Relaxed structures: I4/mcm W2B(001) on Fm-3m Cu(100)

2 cells of W2B(001) on 9 of Cu(100), with [110] along [011]; the film is strained by −3.4% and −3.4% in the plane and +3.2% along its normal. The learned potential PET-MAD placed the film on the substrate, for up to three pairs of terminations. DFT then relaxed up to 6 Å on each side of the interface, with the rest of the substrate held and the rest of the film rigid, and the same atoms of each slab alone.

The interface (20 B, 63 Cu and 40 W atoms), relaxed in r2SCAN+rVV10:
123
Lattice="7.5718 0 0 0 7.5718 0 0 0 38.4" pbc="T T F"
Cu 0 2.523 7.527
Cu 2.524 2.523 7.527
Cu 5.048 2.523 7.527
Cu 0 5.047 7.527
Cu 2.524 5.047 7.527
Cu 5.048 5.047 7.527
Cu 0 7.57 7.527
Cu 2.524 7.57 7.527
Cu 5.048 7.57 7.527
Cu 1.261 1.261 9.245
Cu 3.785 1.261 9.245
Cu 6.309 1.261 9.245
Cu 1.261 3.784 9.245
Cu 3.785 3.784 9.245
Cu 6.309 3.784 9.245
Cu 1.261 6.308 9.245
Cu 3.785 6.308 9.245
Cu 6.309 6.308 9.245
Cu 0.001 0.001 11.023
Cu 2.525 0.001 11.023
Cu 5.048 0.001 11.023
Cu 0.001 2.525 11.023
Cu 2.525 2.525 11.023
Cu 5.048 2.525 11.023
Cu 0.001 5.049 11.023
Cu 2.525 5.049 11.023
Cu 5.048 5.049 11.023
Cu 1.262 1.262 12.777
Cu 3.786 1.262 12.777
Cu 6.31 1.262 12.777
Cu 1.262 3.786 12.777
Cu 3.786 3.786 12.777
Cu 6.31 3.786 12.777
Cu 1.262 6.31 12.777
Cu 3.786 6.31 12.777
Cu 6.31 6.31 12.777
Cu 2.539 0.024 14.537
Cu 5.067 0.021 14.546
Cu 0.024 2.51 14.537
Cu 5.024 2.537 14.537
Cu 2.509 5.024 14.538
Cu 7.552 5.027 14.545
Cu 5.025 5.067 14.545
Cu 0.021 7.553 14.545
Cu 2.525 2.525 14.575
Cu 6.38 1.266 16.239
Cu 6.24 3.78 16.235
Cu 1.266 6.243 16.236
Cu 3.779 6.378 16.237
Cu 1.358 1.192 16.378
Cu 3.858 1.356 16.379
Cu 1.19 3.693 16.379
Cu 3.691 3.855 16.381
Cu 6.308 6.309 16.373
Cu 7.516 2.206 18.148
Cu 5.117 2.837 18.148
Cu 2.204 5.113 18.147
Cu 2.832 7.511 18.144
Cu 5.327 0.295 18.152
Cu 7.282 4.749 18.154
Cu 4.749 5.331 18.152
Cu 0.288 7.287 18.15
Cu 2.527 2.528 18.326
W 6.813 0.719 20.325
W 5.795 4.337 20.327
W 0.706 5.807 20.324
W 4.331 6.821 20.324
W 1.83 0.72 20.372
W 4.332 1.839 20.377
W 0.708 3.219 20.375
W 3.206 4.34 20.377
B 6.305 6.314 21.417
B 6.305 2.528 21.525
B 2.518 6.316 21.521
B 2.519 2.528 21.639
W 3.12 0.608 22.801
W 5.695 0.637 22.787
W 0.598 1.927 22.802
W 4.439 3.131 22.803
W 6.914 4.421 22.787
W 1.917 4.45 22.802
W 4.41 5.706 22.787
W 0.627 6.924 22.786
B 2.519 2.529 23.956
B 6.304 6.315 23.981
B 6.304 2.529 24.112
B 2.518 6.315 24.112
W 6.913 0.594 25.267
W 1.909 0.681 25.267
W 4.367 1.919 25.267
W 0.67 3.139 25.267
W 3.128 4.377 25.267
W 5.696 4.464 25.267
W 0.583 5.707 25.267
W 4.454 6.923 25.267
B 6.304 2.529 26.318
B 2.519 6.315 26.318
B 2.518 2.529 26.625
B 6.304 6.315 26.625
W 3.104 0.596 27.733
W 5.717 0.676 27.732
W 0.586 1.943 27.732
W 4.453 3.116 27.731
W 6.89 4.382 27.733
W 1.931 4.462 27.732
W 4.372 5.729 27.732
W 0.667 6.902 27.731
B 2.519 2.528 28.908
B 6.305 6.314 28.908
B 6.306 2.529 29.018
B 2.52 6.314 29.018
W 1.924 0.645 30.167
W 6.9 0.629 30.166
W 4.405 1.936 30.166
W 0.635 3.123 30.168
W 3.114 4.415 30.166
W 5.71 4.431 30.167
W 0.62 5.722 30.166
W 4.421 6.909 30.168
B 2.521 2.531 30.974
B 6.303 2.529 30.958
B 2.517 6.315 30.958
B 6.307 6.317 30.974

The strained slab of I4/mcm W2B(001) alone (20 B and 40 W atoms), relaxed in r2SCAN+rVV10:
60
Lattice="7.5718 0 0 0 7.5718 0 0 0 24" pbc="T T F"
W 6.917 0.564 6.727
W 1.9 0.716 6.727
W 4.334 1.917 6.727
W 0.697 3.147 6.728
W 3.13 4.348 6.726
W 5.685 4.5 6.728
W 0.546 5.703 6.726
W 4.484 6.932 6.727
B 6.301 2.532 7.716
B 2.515 6.318 7.713
B 2.515 2.532 7.985
B 6.301 6.318 7.985
W 3.122 0.589 9.118
W 5.695 0.688 9.118
W 0.573 1.925 9.119
W 4.458 3.139 9.118
W 6.908 4.375 9.118
W 1.909 4.474 9.118
W 4.359 5.711 9.118
W 0.672 6.924 9.118
B 2.515 2.532 10.212
B 6.301 6.318 10.213
B 6.301 2.532 10.482
B 2.515 6.318 10.482
W 6.91 0.578 11.573
W 1.906 0.7 11.573
W 4.347 1.923 11.573
W 0.683 3.141 11.573
W 3.124 4.364 11.573
W 5.692 4.486 11.574
W 0.561 5.709 11.573
W 4.469 6.927 11.573
B 6.301 2.532 12.613
B 2.515 6.318 12.613
B 2.515 2.532 12.92
B 6.301 6.318 12.92
W 3.101 0.599 14.028
W 5.714 0.679 14.026
W 0.583 1.946 14.027
W 4.45 3.119 14.025
W 6.887 4.385 14.028
W 1.928 4.465 14.026
W 4.369 5.732 14.027
W 0.664 6.905 14.025
B 2.515 2.531 15.202
B 6.301 6.317 15.202
B 6.303 2.532 15.312
B 2.517 6.317 15.312
W 1.921 0.648 16.462
W 6.897 0.632 16.461
W 4.402 1.939 16.461
W 0.632 3.126 16.463
W 3.111 4.418 16.461
W 5.707 4.434 16.462
W 0.616 5.725 16.461
W 4.418 6.912 16.463
B 2.518 2.534 17.269
B 6.3 2.532 17.253
B 2.514 6.318 17.253
B 6.304 6.32 17.269

The interface (20 B, 63 Cu and 40 W atoms), relaxed in r2SCAN+rVV10:
123
Lattice="7.5718 0 0 0 7.5718 0 0 0 38.4" pbc="T T F"
Cu 0 2.523 7.482
Cu 2.524 2.523 7.482
Cu 5.048 2.523 7.482
Cu 0 5.047 7.482
Cu 2.524 5.047 7.482
Cu 5.048 5.047 7.482
Cu 0 7.57 7.482
Cu 2.524 7.57 7.482
Cu 5.048 7.57 7.482
Cu 1.261 1.261 9.2
Cu 3.785 1.261 9.2
Cu 6.309 1.261 9.2
Cu 1.261 3.784 9.2
Cu 3.785 3.784 9.2
Cu 6.309 3.784 9.2
Cu 1.261 6.308 9.2
Cu 3.785 6.308 9.2
Cu 6.309 6.308 9.2
Cu 0.001 0.001 10.978
Cu 2.525 0.001 10.978
Cu 5.048 0.001 10.978
Cu 0.001 2.525 10.978
Cu 2.525 2.525 10.978
Cu 5.048 2.525 10.978
Cu 0.001 5.049 10.978
Cu 2.525 5.049 10.978
Cu 5.048 5.049 10.978
Cu 1.262 1.262 12.732
Cu 3.786 1.262 12.732
Cu 6.31 1.262 12.732
Cu 1.262 3.786 12.732
Cu 3.786 3.786 12.732
Cu 6.31 3.786 12.732
Cu 1.262 6.31 12.732
Cu 3.786 6.31 12.732
Cu 6.31 6.31 12.732
Cu 5.033 0.033 14.483
Cu 2.513 2.492 14.466
Cu 7.516 2.49 14.504
Cu 5.017 2.578 14.531
Cu 0.015 5.015 14.502
Cu 2.548 5.072 14.462
Cu 5.078 5.084 14.533
Cu 0.027 7.554 14.465
Cu 2.531 7.568 14.559
Cu 1.272 3.661 16.12
Cu 6.199 1.262 16.229
Cu 3.72 3.94 16.233
Cu 6.447 6.357 16.183
Cu 1.108 1.122 16.329
Cu 3.675 1.416 16.331
Cu 1.406 6.156 16.336
Cu 6.3 3.79 16.447
Cu 3.931 6.452 16.361
Cu 2.022 2.517 18.106
Cu 0.558 4.579 18.117
Cu 2.497 7.55 18.116
Cu 5.032 0.494 18.206
Cu 4.599 3.039 18.211
Cu 5.459 5.608 18.18
Cu 0.054 7.131 18.183
Cu 7.103 2.005 18.325
Cu 3.046 5.119 18.338
B 3.336 1.48 19.472
B 7.003 5.289 19.61
W 1.25 0.943 20.311
W 5.327 2.036 20.437
W 2.727 3.502 20.39
W 1.4 5.923 20.391
W 3.837 6.992 20.354
W 0.141 3.367 20.47
W 5.125 4.598 20.506
W 6.389 7.206 20.475
B 3.269 1.455 21.378
B 7.065 5.283 21.521
B 7.094 1.477 21.774
B 3.26 5.27 21.78
W 5.119 0.876 22.847
W 1.453 2.079 22.822
W 3.871 3.309 22.844
W 1.33 4.667 22.849
W 2.68 7.228 22.818
W 6.462 3.419 22.866
W 5.219 5.871 22.87
W 0.107 7.108 22.852
B 7.072 1.476 23.934
B 3.272 5.27 23.929
B 3.279 1.48 24.239
B 7.066 5.266 24.246
W 1.314 0.874 25.308
W 5.248 2.089 25.306
W 0.101 3.299 25.309
W 2.671 3.448 25.305
W 5.099 4.659 25.308
W 1.462 5.874 25.306
W 3.887 7.085 25.309
W 6.457 7.234 25.305
B 3.281 1.479 26.324
B 7.066 5.265 26.324
B 7.066 1.479 26.706
B 3.28 5.265 26.706
W 5.113 0.895 27.76
W 1.448 2.064 27.759
W 3.863 3.312 27.762
W 6.481 3.432 27.76
W 1.328 4.681 27.76
W 5.234 5.85 27.759
W 0.077 7.098 27.762
W 2.695 7.218 27.76
B 7.067 1.478 28.815
B 3.281 5.264 28.815
B 3.28 1.478 29.116
B 7.066 5.264 29.116
W 1.327 0.922 30.184
W 5.238 2.032 30.184
W 0.05 3.311 30.182
W 2.727 3.434 30.187
W 5.113 4.708 30.184
W 1.452 5.818 30.184
W 3.836 7.097 30.182
W 6.512 7.22 30.187
B 3.277 1.479 30.98
B 7.063 5.265 30.98

The strained slab of I4/mcm W2B(001) alone (20 B and 40 W atoms), relaxed in r2SCAN+rVV10:
60
Lattice="7.5718 0 0 0 7.5718 0 0 0 25.6" pbc="T T F"
B 3.273 1.492 7.143
B 7.059 5.278 7.143
W 1.302 0.895 7.91
W 5.244 2.089 7.91
W 0.084 3.307 7.91
W 2.676 3.463 7.91
W 5.088 4.681 7.91
W 1.458 5.875 7.91
W 3.87 7.092 7.91
W 6.462 7.248 7.91
B 3.273 1.492 8.997
B 7.059 5.278 8.997
B 7.059 1.492 9.254
B 3.273 5.278 9.254
W 5.109 0.893 10.325
W 1.437 2.091 10.326
W 3.872 3.328 10.325
W 6.46 3.442 10.326
W 1.323 4.678 10.325
W 5.223 5.877 10.326
W 0.087 7.114 10.326
W 2.674 7.228 10.326
B 7.059 1.492 11.433
B 3.273 5.278 11.433
B 3.273 1.492 11.732
B 7.059 5.278 11.732
W 1.307 0.885 12.803
W 5.241 2.1 12.801
W 0.094 3.31 12.804
W 2.664 3.459 12.8
W 5.093 4.671 12.803
W 1.455 5.886 12.801
W 3.88 7.096 12.804
W 6.45 7.245 12.8
B 3.274 1.49 13.819
B 7.06 5.276 13.819
B 7.059 1.49 14.201
B 3.273 5.276 14.201
W 5.107 0.907 15.255
W 1.441 2.075 15.254
W 3.856 3.323 15.257
W 6.474 3.444 15.255
W 1.321 4.693 15.255
W 5.227 5.861 15.254
W 0.07 7.109 15.257
W 2.688 7.23 15.255
B 7.06 1.489 16.31
B 3.274 5.275 16.31
B 3.273 1.49 16.61
B 7.059 5.276 16.61
W 1.32 0.933 17.679
W 5.231 2.043 17.679
W 0.043 3.323 17.677
W 2.72 3.445 17.682
W 5.106 4.719 17.679
W 1.445 5.829 17.679
W 3.829 7.109 17.677
W 6.505 7.231 17.682
B 3.27 1.49 18.475
B 7.056 5.276 18.475

The interface (20 B, 63 Cu and 40 W atoms), relaxed in r2SCAN+rVV10:
123
Lattice="7.5718 0 0 0 7.5718 0 0 0 35.84" pbc="T T F"
Cu 0 2.523 6.558
Cu 2.524 2.523 6.558
Cu 5.048 2.523 6.558
Cu 0 5.047 6.558
Cu 2.524 5.047 6.558
Cu 5.048 5.047 6.558
Cu 0 7.57 6.558
Cu 2.524 7.57 6.558
Cu 5.048 7.57 6.558
Cu 1.261 1.261 8.276
Cu 3.785 1.261 8.276
Cu 6.309 1.261 8.276
Cu 1.261 3.784 8.276
Cu 3.785 3.784 8.276
Cu 6.309 3.784 8.276
Cu 1.261 6.308 8.276
Cu 3.785 6.308 8.276
Cu 6.309 6.308 8.276
Cu 0.001 0.001 10.054
Cu 2.525 0.001 10.054
Cu 5.048 0.001 10.054
Cu 0.001 2.525 10.054
Cu 2.525 2.525 10.054
Cu 5.048 2.525 10.054
Cu 0.001 5.049 10.054
Cu 2.525 5.049 10.054
Cu 5.048 5.049 10.054
Cu 1.262 1.262 11.807
Cu 3.786 1.262 11.807
Cu 6.31 1.262 11.807
Cu 1.262 3.786 11.807
Cu 3.786 3.786 11.807
Cu 6.31 3.786 11.807
Cu 1.262 6.31 11.807
Cu 3.786 6.31 11.807
Cu 6.31 6.31 11.807
Cu 7.563 0.032 13.549
Cu 5.021 2.513 13.549
Cu 5.078 5.055 13.548
Cu 2.535 7.542 13.548
Cu 2.479 2.506 13.585
Cu 7.554 2.571 13.588
Cu 2.54 5.003 13.586
Cu 0.044 5.066 13.587
Cu 5.049 7.571 13.63
Cu 1.158 1.26 15.292
Cu 3.792 3.677 15.288
Cu 6.3 3.892 15.294
Cu 1.367 6.322 15.286
Cu 3.618 1.159 15.373
Cu 6.213 1.43 15.375
Cu 3.889 6.136 15.374
Cu 6.481 6.41 15.373
Cu 1.266 3.791 15.547
Cu 5.047 0 16.979
Cu 7.491 0.472 17.224
Cu 4.588 2.441 17.216
Cu 5.546 5.141 17.233
Cu 2.612 7.095 17.218
Cu 2.122 2.064 17.348
Cu 7.127 2.938 17.348
Cu 3.003 4.63 17.354
Cu 0.435 5.507 17.351
B 1.276 3.783 18.386
B 5.06 3.784 18.689
B 1.273 7.568 18.69
B 5.063 7.567 18.912
W 3.165 0.609 19.624
W 0.677 1.926 19.626
W 5.675 1.893 19.625
W 3.133 3.184 19.627
W 6.991 4.38 19.627
W 1.874 5.64 19.628
W 4.447 5.672 19.63
W 6.958 6.954 19.629
B 5.062 3.782 20.771
B 1.276 7.569 20.77
B 5.061 7.57 20.863
B 1.276 3.783 20.953
W 6.987 0.595 22.056
W 1.878 1.849 22.064
W 4.464 1.922 22.055
W 6.914 3.181 22.064
W 3.209 4.385 22.065
W 5.659 5.644 22.056
W 0.674 5.716 22.065
W 3.137 6.971 22.055
B 1.276 3.783 23.167
B 5.062 7.569 23.191
B 5.062 3.782 23.453
B 1.276 7.569 23.453
W 3.244 0.605 24.518
W 5.668 1.815 24.521
W 0.666 1.964 24.517
W 3.095 3.176 24.519
W 7.029 4.391 24.518
W 1.882 5.601 24.521
W 4.452 5.75 24.517
W 6.881 6.962 24.519
B 5.062 3.782 25.541
B 1.277 7.568 25.541
B 1.275 3.78 25.928
B 5.061 7.566 25.928
W 7.026 0.583 26.965
W 1.862 1.817 26.969
W 4.475 1.96 26.967
W 6.883 3.196 26.969
W 3.24 4.369 26.965
W 5.648 5.603 26.969
W 0.689 5.746 26.967
W 3.097 6.982 26.969
B 1.275 3.781 28.022
B 5.061 7.567 28.022
B 5.059 3.781 28.408
B 1.273 7.566 28.408
W 3.281 0.572 29.361
W 5.637 1.775 29.358
W 0.697 2 29.358
W 3.06 3.202 29.356
W 7.067 4.358 29.361
W 1.852 5.561 29.358
W 4.483 5.786 29.358
W 6.846 6.988 29.356

The strained slab of I4/mcm W2B(001) alone (20 B and 40 W atoms), relaxed in r2SCAN+rVV10:
60
Lattice="7.5718 0 0 0 7.5718 0 0 0 24" pbc="T T F"
B 1.279 -0.001 6.727
B 1.279 3.785 6.707
B 5.064 3.785 6.727
B 5.064 7.571 6.707
W 3.179 0.6 7.555
W 0.677 1.9 7.555
W 5.665 1.884 7.556
W 3.164 3.184 7.555
W 6.965 4.386 7.555
W 1.879 5.67 7.556
W 4.463 5.686 7.556
W 6.95 6.97 7.555
B 1.278 -0.001 8.723
B 5.064 3.785 8.723
B 1.278 3.785 8.831
B 5.064 7.571 8.831
W 6.995 0.583 9.969
W 1.862 1.855 9.969
W 4.481 1.93 9.969
W 6.92 3.201 9.969
W 3.209 4.369 9.969
W 5.648 5.641 9.969
W 0.695 5.716 9.969
W 3.134 6.987 9.969
B 5.065 -0.001 11.102
B 1.279 3.785 11.102
B 1.279 -0.001 11.373
B 5.065 3.785 11.373
W 3.246 0.607 12.425
W 5.671 1.817 12.428
W 0.669 1.967 12.424
W 3.098 3.178 12.427
W 7.032 4.393 12.425
W 1.885 5.603 12.428
W 4.455 5.753 12.424
W 6.884 6.964 12.427
B 5.065 3.784 13.449
B 1.28 7.57 13.449
B 1.278 3.783 13.835
B 5.064 7.568 13.835
W 7.029 0.586 14.873
W 1.865 1.819 14.877
W 4.478 1.962 14.874
W 6.886 3.198 14.876
W 3.243 4.371 14.873
W 5.651 5.605 14.877
W 0.692 5.748 14.874
W 3.1 6.984 14.876
B 1.278 3.783 15.929
B 5.064 7.569 15.929
B 5.062 3.783 16.315
B 1.276 7.569 16.315
W 3.284 0.575 17.268
W 5.64 1.778 17.265
W 0.7 2.002 17.265
W 3.063 3.204 17.263
W 7.07 4.361 17.268
W 1.854 5.564 17.265
W 4.486 5.788 17.265
W 6.848 6.99 17.263
